Relaxed structures: TiPt6Ga

In TiPt6Ga, a fraction x of the Ga atoms was replaced by Zn. Every composition used one cell of 16 atoms with 2 of these sites, and the atoms and the lattice relaxed.

TiPt6Ga (P4/mmm), relaxed in r2SCAN (VASP):
{"group": "P4/mmm", "cell": {"a": 3.918, "c": 7.83}, "sites": [["Ga", "1b", 0, 0, 0.5], ["Pt", "1c", 0.5, 0.5, 0], ["Pt", "1d", 0.5, 0.5, 0.5], ["Pt", "4i", 0, 0.5, 0.2457], ["Ti", "1a", 0, 0, 0]]}

TiPt6Ga (P4/mmm), relaxed in PBEsol (GPAW):
{"group": "P4/mmm", "cell": {"a": 3.896, "c": 7.791}, "sites": [["Ga", "1b", 0, 0, 0.5], ["Pt", "1c", 0.5, 0.5, 0], ["Pt", "1d", 0.5, 0.5, 0.5], ["Pt", "4i", 0, 0.5, 0.2455], ["Ti", "1a", 0, 0, 0]]}

Ti2Pt12ZnGa (I4/mmm), relaxed in PBEsol (GPAW):
{"group": "I4/mmm", "cell": {"a": 5.51, "c": 15.514}, "sites": [["Ga", "2b", 0, 0, 0.5], ["Pt", "4c", 0, 0.5, 0], ["Pt", "4d", 0, 0.5, 0.25], ["Pt", "16m", 0.2498, 0.2498, 0.1268], ["Ti", "4e", 0, 0, 0.2499], ["Zn", "2a", 0, 0, 0]]}
